Relaxed surfaces of Gd2W4O15 (P-1)

Miller indices refer to the conventional cell with roughly a = 9.4 Å, b = 10.9 Å, c = 11.5 Å, alpha = 104.4°, beta = 109.3°, gamma = 109.0°. A slab's termination, or an adsorbate's site, needn't be the most stable one. Unless it was free, the lattice is the bulk crystal's, which may come from another functional.

A (10-1) slab (6 Gd, 45 O and 12 W atoms), relaxed in r2SCAN with the first 30 atoms held:
63
Lattice="10.984 0 0 5.0037 10.7008 0 0 0 24.9574" pbc="T T F"
O 10.469 9.991 10.669
O 8.439 2.132 10.907
Gd 6.344 10.215 10.871
O 13.651 6.948 10.966
O 5.064 5.334 11.091
O 13.369 9.861 11.243
O 5.261 8.224 11.359
O 4.879 2.508 11.466
Gd 11.662 8.285 11.6
W 4.292 6.801 11.726
W 9.109 0.63 11.846
W 3.188 2.919 11.814
O 2.195 1.444 12.082
O 11.616 5.83 12.113
O 7.582 4.346 12.281
O 10.71 0.184 12.601
O 9.734 8.352 12.987
O 7.148 9.635 13.137
O 11.307 3.158 13.255
O 3.133 3.859 13.312
O 8.231 0.913 13.363
O 4.033 6.735 13.479
W 11.187 4.89 13.566
O 7.375 6.787 13.603
W 8.197 8.38 13.841
O 12.436 8.382 13.81
W 7.48 4.814 13.96
O 9.511 5.307 14.07
Gd 1.208 1.094 14.204
O 5.758 4.741 14.219
O 10.583 1.828 7.606
O 8.576 7.2 7.706
O 9.843 10.042 7.927
O 8.24 2.881 8.519
O 5.635 1.831 9.067
W 9.831 2.294 9.06
W 4.74 0.291 9.349
W 8.655 7.09 9.403
O 10.718 3.792 9.591
O 2.984 0.599 9.719
O 7.847 5.56 9.816
Gd 12.051 5.4 9.872
O 10.493 7.037 9.92
O 10.419 0.798 10.147
O 7.756 8.457 10.129
Gd 6.753 3.483 10.184
O 2.527 3.892 10.474
O 8.052 3.343 14.886
O 12.291 5.264 14.884
O 3.204 1.267 15.122
Gd 3.628 5.314 15.137
O 10.149 1.439 15.254
O 6.263 1.472 15.364
W 12.763 8.521 15.546
O 8.386 8.733 15.507
W 8.366 1.491 15.565
O 13.216 10.292 15.864
O 14.022 7.324 16.033
W 4.635 1.819 16.113
O 4.341 3.579 16.374
O 11.324 8.126 16.366
O 8.329 1.964 17.189
O 4.566 1.056 17.63

A (10-1) slab (6 Gd, 45 O and 12 W atoms), relaxed in r2SCAN with the first 30 atoms held:
63
Lattice="10.984 0 0 5.0037 10.7008 0 0 0 24.9574" pbc="T T F"
O 10.469 9.991 9.279
O 8.439 2.132 9.518
Gd 6.344 10.215 9.482
O 13.651 6.948 9.577
O 5.064 5.334 9.702
O 13.369 9.861 9.854
O 5.261 8.224 9.97
O 4.879 2.508 10.077
Gd 11.662 8.285 10.211
W 4.292 6.801 10.337
W 3.188 2.919 10.425
W 9.109 0.63 10.457
O 2.195 1.444 10.692
O 11.616 5.83 10.723
O 7.582 4.346 10.892
O 10.71 0.184 11.211
O 9.734 8.352 11.598
O 7.148 9.635 11.748
O 11.307 3.158 11.866
O 3.133 3.859 11.922
O 8.231 0.913 11.973
O 4.033 6.735 12.09
W 11.187 4.89 12.177
O 7.375 6.787 12.214
O 12.436 8.382 12.421
W 8.197 8.38 12.452
W 7.48 4.814 12.571
O 9.511 5.307 12.681
Gd 1.208 1.094 12.815
O 5.758 4.741 12.83
O 8.558 7.265 6.29
O 9.867 10.113 6.542
O 11.312 3.413 7.122
O 8.534 3.032 7.182
O 5.731 1.861 7.701
W 4.779 0.338 7.979
W 8.616 7.13 7.986
W 9.988 2.715 8.111
O 3.023 0.641 8.342
O 7.754 5.616 8.367
Gd 11.855 5.212 8.46
O 10.435 7.026 8.51
O 10.526 0.988 8.71
O 7.74 8.512 8.717
Gd 6.723 3.551 8.834
O 2.51 3.895 9.105
O 10.218 4.023 9.33
O 8.035 3.334 13.502
O 12.293 5.268 13.5
O 3.219 1.243 13.717
Gd 3.615 5.313 13.74
O 10.159 1.453 13.856
O 6.283 1.443 14.056
O 8.392 8.726 14.118
W 8.383 1.507 14.21
W 12.779 8.536 14.154
O 13.263 10.3 14.47
O 14.025 7.33 14.645
W 4.626 1.807 14.737
O 4.341 3.569 14.966
O 11.342 8.182 14.996
O 8.397 1.977 15.832
O 4.494 1.085 16.268

A (10-1) slab (6 Gd, 45 O and 12 W atoms), relaxed in r2SCAN with the first 16 atoms held:
63
Lattice="10.984 0 0 5.0037 10.7008 0 0 0 24.9574" pbc="T T F"
O 4.494 1.085 6.24
O 8.397 1.977 6.676
O 4.341 3.569 7.541
O 11.342 8.182 7.511
W 4.626 1.807 7.771
O 14.025 7.33 7.863
O 13.263 10.3 8.038
W 8.383 1.507 8.298
W 12.779 8.536 8.354
O 8.392 8.726 8.39
O 6.283 1.443 8.452
O 10.159 1.453 8.652
O 3.219 1.243 8.791
Gd 3.615 5.313 8.767
O 8.035 3.334 9.006
O 12.293 5.268 9.008
O 5.973 5.15 9.033
Gd 1.163 1.056 9.699
O 9.482 5.275 9.791
W 7.48 4.846 9.874
O 12.479 8.359 10.102
W 8.169 8.471 10.064
W 11.168 4.862 10.285
O 7.54 6.775 10.33
O 8.087 0.829 10.409
O 11.423 3.138 10.529
O 3.355 3.766 10.467
O 6.947 9.69 10.652
O 4.019 6.514 10.837
O 9.723 8.62 10.912
O 10.699 0.388 11.413
O 7.07 4.229 11.432
O 2.307 1.401 11.647
O 11.637 5.893 11.67
W 8.966 0.616 11.9
W 3.331 2.856 11.982
Gd 11.591 8.43 12.228
O 5.003 2.506 12.402
W 4.196 6.824 12.579
O 13.385 9.814 12.608
O 8.464 2.061 12.852
O 5.073 8.343 12.858
O 10.36 3.933 13.017
Gd 6.425 10.335 13.019
O 2.555 3.893 13.197
O 5.061 5.464 13.311
O 13.503 6.954 13.308
O 10.689 10.203 13.257
O 7.837 8.585 13.521
Gd 6.769 3.61 13.693
Gd 11.936 5.291 13.926
O 7.877 5.656 13.878
O 10.462 7.102 13.892
O 10.728 1.074 14.039
O 3.124 0.778 14.057
W 8.643 7.196 14.335
W 10.119 2.769 14.375
W 4.859 0.485 14.53
O 5.739 2.021 14.905
O 8.563 3.063 15.171
O 11.326 3.623 15.381
O 9.854 10.222 15.941
O 8.469 7.339 16.023

A (10-1) slab with H added as an adsorbate (6 Gd, 1 H, 45 O and 12 W atoms, net moment 1 μB), relaxed in r2SCAN with the first 16 atoms held:
64
Lattice="10.984 0 0 5.0037 10.7008 0 0 0 24.9574" pbc="T T F"
O 4.494 1.085 6.24
O 8.397 1.977 6.676
O 4.341 3.569 7.541
O 11.342 8.182 7.511
W 4.626 1.807 7.771
O 14.025 7.33 7.863
O 13.263 10.3 8.038
W 8.383 1.507 8.298
W 12.779 8.536 8.354
O 8.392 8.726 8.39
O 6.283 1.443 8.452
O 10.159 1.453 8.652
O 3.219 1.243 8.791
Gd 3.615 5.313 8.767
O 8.035 3.334 9.006
O 12.293 5.268 9.008
O 5.955 5.206 9.047
Gd 1.128 1.091 9.658
O 9.478 5.307 9.726
W 7.489 4.866 9.883
O 12.484 8.336 10.114
W 8.149 8.513 10.07
W 11.139 4.873 10.255
O 8.017 0.805 10.43
O 7.498 6.861 10.385
O 11.388 3.153 10.548
O 3.348 3.77 10.475
O 6.897 9.741 10.646
O 3.963 6.519 10.908
O 9.701 8.684 10.962
O 10.644 0.378 11.429
O 7.215 4.288 11.527
O 2.301 1.409 11.715
O 11.572 5.907 11.68
W 8.902 0.584 11.901
W 3.32 2.872 11.986
Gd 11.568 8.357 12.145
O 4.979 2.507 12.469
W 4.158 6.812 12.634
O 13.292 9.79 12.62
O 8.422 2.008 12.898
O 5.019 8.348 12.921
Gd 6.333 10.298 12.929
O 10.268 3.909 13.042
O 2.533 3.888 13.215
O 5.045 5.449 13.346
O 13.462 6.924 13.362
O 7.808 8.523 13.416
O 10.614 10.097 13.497
Gd 6.771 3.653 13.642
Gd 11.884 5.249 13.889
O 10.378 7.066 13.86
O 10.733 1.06 14.073
O 3.122 0.665 14.175
O 7.784 5.698 14.271
W 10.066 2.735 14.394
W 8.619 7.258 14.375
W 4.806 0.424 14.682
O 5.673 1.941 14.947
O 8.51 3.01 15.204
O 11.274 3.613 15.388
O 8.643 7.817 16.023
H 9.35 9.306 16.337
O 9.777 10.207 16.276

A (10-1) slab with H added as an adsorbate (6 Gd, 1 H, 45 O and 12 W atoms, net moment 1 μB), relaxed in r2SCAN with the first 16 atoms held:
64
Lattice="10.984 0 0 5.0037 10.7008 0 0 0 24.9574" pbc="T T F"
O 4.494 1.085 6.24
O 8.397 1.977 6.676
O 4.341 3.569 7.541
O 11.342 8.182 7.511
W 4.626 1.807 7.771
O 14.025 7.33 7.863
O 13.263 10.3 8.038
W 8.383 1.507 8.298
W 12.779 8.536 8.354
O 8.392 8.726 8.39
O 6.283 1.443 8.452
O 10.159 1.453 8.652
O 3.219 1.243 8.791
Gd 3.615 5.313 8.767
O 8.035 3.334 9.006
O 12.293 5.268 9.008
O 5.93 5.163 9.107
Gd 1.126 1.081 9.642
O 9.477 5.301 9.756
W 7.487 4.845 9.916
O 12.481 8.34 10.113
W 8.145 8.494 10.066
W 11.145 4.87 10.263
O 8.023 0.801 10.434
O 7.481 6.842 10.363
O 11.385 3.147 10.538
O 3.341 3.779 10.492
O 6.903 9.722 10.656
O 3.967 6.524 10.931
O 9.692 8.633 10.968
O 10.652 0.382 11.422
O 7.239 4.266 11.559
O 2.286 1.409 11.667
O 11.588 5.895 11.695
W 8.912 0.574 11.903
W 3.33 2.843 11.979
Gd 11.578 8.358 12.145
O 5 2.47 12.422
O 13.333 9.762 12.605
W 4.18 6.804 12.657
O 8.42 1.987 12.915
O 5.049 8.337 12.946
Gd 6.339 10.32 12.924
O 10.279 3.899 13.042
O 2.561 3.846 13.234
O 5.077 5.437 13.354
O 13.486 6.899 13.396
O 10.635 10.067 13.413
O 7.841 8.473 13.465
Gd 6.739 3.57 13.676
Gd 11.926 5.213 13.884
O 10.359 7.032 13.892
O 3.103 0.653 14.078
O 10.73 1.05 14.068
W 10.067 2.726 14.394
O 7.794 5.715 14.367
W 8.639 7.246 14.439
W 4.798 0.384 14.615
O 5.68 1.914 14.93
O 8.515 3.016 15.209
O 11.282 3.595 15.387
O 9.696 10.121 16.084
O 8.687 7.851 16.151
H 9.1 8.823 16.252

A (10-1) slab with H added as an adsorbate (6 Gd, 1 H, 45 O and 12 W atoms, net moment 1 μB), relaxed in r2SCAN with the first 17 atoms held:
64
Lattice="10.984 0 0 5.0037 10.7008 0 0 0 24.9574" pbc="T T F"
O 8.558 7.265 6.24
O 9.867 10.113 6.492
O 8.534 3.032 7.131
O 11.312 3.413 7.071
O 5.731 1.861 7.651
W 4.779 0.338 7.928
W 8.616 7.13 7.936
W 9.988 2.715 8.061
O 3.023 0.641 8.291
O 7.754 5.616 8.317
Gd 11.855 5.212 8.409
O 10.435 7.026 8.46
O 10.526 0.988 8.66
O 7.74 8.512 8.667
Gd 6.723 3.551 8.784
O 2.51 3.895 9.055
O 10.218 4.023 9.28
O 5.008 5.404 8.945
O 13.446 6.891 9.029
O 10.545 10.068 9.234
O 5.015 8.314 9.253
Gd 6.383 10.246 9.376
O 8.397 2.08 9.534
W 4.184 6.801 9.639
O 13.332 9.806 9.656
O 4.901 2.518 10.041
Gd 11.592 8.318 10.1
W 8.994 0.56 10.373
W 3.223 2.913 10.364
O 2.189 1.479 10.725
O 11.625 5.784 10.762
O 7.17 4.253 10.936
O 10.654 0.176 11.061
O 4.175 6.584 11.405
O 9.767 8.492 11.451
O 7.006 9.672 11.599
O 3.256 3.898 11.835
O 8.122 0.75 11.891
O 7.526 6.757 11.988
O 11.405 3.159 12.074
O 12.565 8.263 12.145
W 8.18 8.423 12.244
W 11.269 4.909 12.285
W 7.615 4.809 12.524
Gd 1 0.99 12.663
O 9.563 5.269 12.806
O 8.061 3.135 13.27
Gd 3.944 5.474 13.391
O 6.177 5.144 13.544
O 12.469 5.386 13.477
O 3.108 1.12 13.667
O 10.11 1.255 13.836
O 6.014 1.358 13.848
W 12.86 8.416 13.895
O 8.35 8.728 13.921
W 8.31 1.427 14.031
O 14.312 7.415 14.312
O 13.103 10.176 14.291
W 4.476 1.754 14.599
O 4.217 3.487 14.688
O 11.486 7.887 14.768
O 8.099 1.844 15.665
O 4.418 1.082 16.326
H 4.968 0.365 16.663

A (10-1) slab with H added as an adsorbate (6 Gd, 1 H, 45 O and 12 W atoms, net moment 1 μB), relaxed in r2SCAN with the first 17 atoms held:
64
Lattice="10.984 0 0 5.0037 10.7008 0 0 0 24.9574" pbc="T T F"
O 8.558 7.265 6.24
O 9.867 10.113 6.492
O 8.534 3.032 7.131
O 11.312 3.413 7.071
O 5.731 1.861 7.651
W 4.779 0.338 7.928
W 8.616 7.13 7.936
W 9.988 2.715 8.061
O 3.023 0.641 8.291
O 7.754 5.616 8.317
Gd 11.855 5.212 8.409
O 10.435 7.026 8.46
O 10.526 0.988 8.66
O 7.74 8.512 8.667
Gd 6.723 3.551 8.784
O 2.51 3.895 9.055
O 10.218 4.023 9.28
O 5.017 5.411 8.985
O 13.455 6.903 9.014
O 10.557 10.068 9.23
O 5.036 8.313 9.323
Gd 6.376 10.269 9.397
O 8.414 2.094 9.543
O 13.372 9.812 9.599
W 4.183 6.802 9.675
Gd 11.671 8.326 9.999
O 4.875 2.512 10.053
W 9.001 0.559 10.375
W 3.196 2.907 10.375
O 2.147 1.476 10.728
O 11.602 5.818 10.746
O 7.109 4.248 10.944
O 10.662 0.165 11.072
O 9.699 8.37 11.26
O 4.115 6.583 11.434
O 7.084 9.642 11.688
O 3.195 3.916 11.827
O 8.084 0.715 11.853
O 7.445 6.802 11.906
O 11.316 3.179 12.047
O 12.533 8.357 12.098
W 11.184 4.929 12.247
W 8.234 8.359 12.2
W 7.54 4.803 12.537
Gd 0.947 1.058 12.725
O 9.477 5.324 12.761
O 7.992 3.162 13.318
O 6.132 5.251 13.545
Gd 3.841 5.444 13.455
O 12.349 5.403 13.464
O 3.013 1.072 13.651
O 9.968 1.221 13.775
O 6.058 1.368 13.857
W 12.659 8.443 13.864
O 8.692 8.494 13.952
W 8.169 1.441 14.077
H 9.647 8.289 14.296
O 12.987 10.15 14.316
O 14.019 7.389 14.373
O 11.105 7.984 14.531
W 4.422 1.781 14.56
O 4.121 3.556 14.61
O 8.123 1.856 15.714
O 4.356 1.2 16.159

A (10-1) slab with H added as an adsorbate (6 Gd, 1 H, 45 O and 12 W atoms, net moment 1 μB), relaxed in r2SCAN with the first 17 atoms held:
64
Lattice="10.984 0 0 5.0037 10.7008 0 0 0 24.9574" pbc="T T F"
O 8.558 7.265 6.24
O 9.867 10.113 6.492
O 8.534 3.032 7.131
O 11.312 3.413 7.071
O 5.731 1.861 7.651
W 4.779 0.338 7.928
W 8.616 7.13 7.936
W 9.988 2.715 8.061
O 3.023 0.641 8.291
O 7.754 5.616 8.317
Gd 11.855 5.212 8.409
O 10.435 7.026 8.46
O 10.526 0.988 8.66
O 7.74 8.512 8.667
Gd 6.723 3.551 8.784
O 2.51 3.895 9.055
O 10.218 4.023 9.28
O 5.018 5.407 9.012
O 13.455 6.897 9.026
O 10.568 10.071 9.223
O 5.031 8.315 9.302
Gd 6.386 10.263 9.411
O 8.405 2.082 9.537
O 13.367 9.789 9.625
W 4.184 6.81 9.68
Gd 11.637 8.324 10.014
O 4.881 2.519 10.054
W 8.994 0.551 10.373
W 3.205 2.923 10.38
O 2.152 1.5 10.734
O 11.614 5.803 10.748
O 7.151 4.228 10.95
O 10.653 0.175 11.066
O 9.766 8.421 11.303
O 4.122 6.622 11.446
O 7.06 9.671 11.667
O 3.217 3.949 11.825
O 8.079 0.709 11.858
O 7.502 6.777 11.892
O 11.397 3.196 12.136
O 12.548 8.316 12.168
W 8.242 8.384 12.196
W 11.239 4.947 12.277
W 7.586 4.83 12.523
Gd 0.976 1.01 12.723
O 9.529 5.315 12.782
O 8.009 3.179 13.334
Gd 3.909 5.438 13.44
O 6.162 5.254 13.527
O 12.396 5.522 13.472
O 3.035 1.088 13.654
O 9.975 1.186 13.749
O 6.082 1.344 13.836
W 12.697 8.398 13.909
O 8.638 8.535 13.879
W 8.181 1.453 14.044
O 13.002 10.095 14.297
O 14.105 7.44 14.402
H 10.193 8.168 14.541
W 4.453 1.777 14.552
O 4.17 3.555 14.601
O 11.132 7.9 14.724
O 8.131 1.802 15.697
O 4.393 1.198 16.154

A (10-1) slab (6 Gd, 45 O and 12 W atoms), relaxed in r2SCAN with the first 17 atoms held:
63
Lattice="10.984 0 0 5.0037 10.7008 0 0 0 24.9574" pbc="T T F"
O 8.558 7.265 6.24
O 9.867 10.113 6.492
O 8.534 3.032 7.131
O 11.312 3.413 7.071
O 5.731 1.861 7.651
W 4.779 0.338 7.928
W 8.616 7.13 7.936
W 9.988 2.715 8.061
O 3.023 0.641 8.291
O 7.754 5.616 8.317
Gd 11.855 5.212 8.409
O 10.435 7.026 8.46
O 10.526 0.988 8.66
O 7.74 8.512 8.667
Gd 6.723 3.551 8.784
O 2.51 3.895 9.055
O 10.218 4.023 9.28
O 5.017 5.399 8.958
O 13.45 6.888 9.044
O 10.546 10.064 9.23
O 5.021 8.306 9.275
Gd 6.37 10.253 9.376
O 8.411 2.106 9.551
O 13.338 9.823 9.648
W 4.189 6.793 9.659
O 4.89 2.513 10.042
Gd 11.619 8.335 10.089
W 8.996 0.571 10.39
W 3.21 2.904 10.362
O 2.158 1.476 10.715
O 11.633 5.782 10.771
O 7.057 4.214 10.994
O 10.656 0.179 11.072
O 4.185 6.575 11.422
O 9.817 8.521 11.486
O 7.024 9.639 11.586
O 3.218 3.917 11.81
O 8.11 0.756 11.888
O 7.62 6.695 11.884
O 11.375 3.147 12.064
O 12.637 8.333 12.117
W 8.204 8.392 12.21
W 11.251 4.892 12.271
W 7.607 4.798 12.528
Gd 1.047 0.979 12.685
O 9.545 5.295 12.777
O 8.092 3.21 13.302
Gd 3.857 5.455 13.427
O 6.188 5.187 13.484
O 12.434 5.354 13.478
O 3.115 1.134 13.573
O 10.018 1.262 13.78
O 6.172 1.457 13.885
W 12.812 8.45 13.884
O 8.311 8.624 13.893
W 8.249 1.415 14.11
O 14.22 7.422 14.341
O 13.027 10.212 14.377
W 4.493 1.822 14.539
O 4.182 3.588 14.617
O 11.386 7.855 14.605
O 8.252 1.909 15.724
O 4.377 1.219 16.124
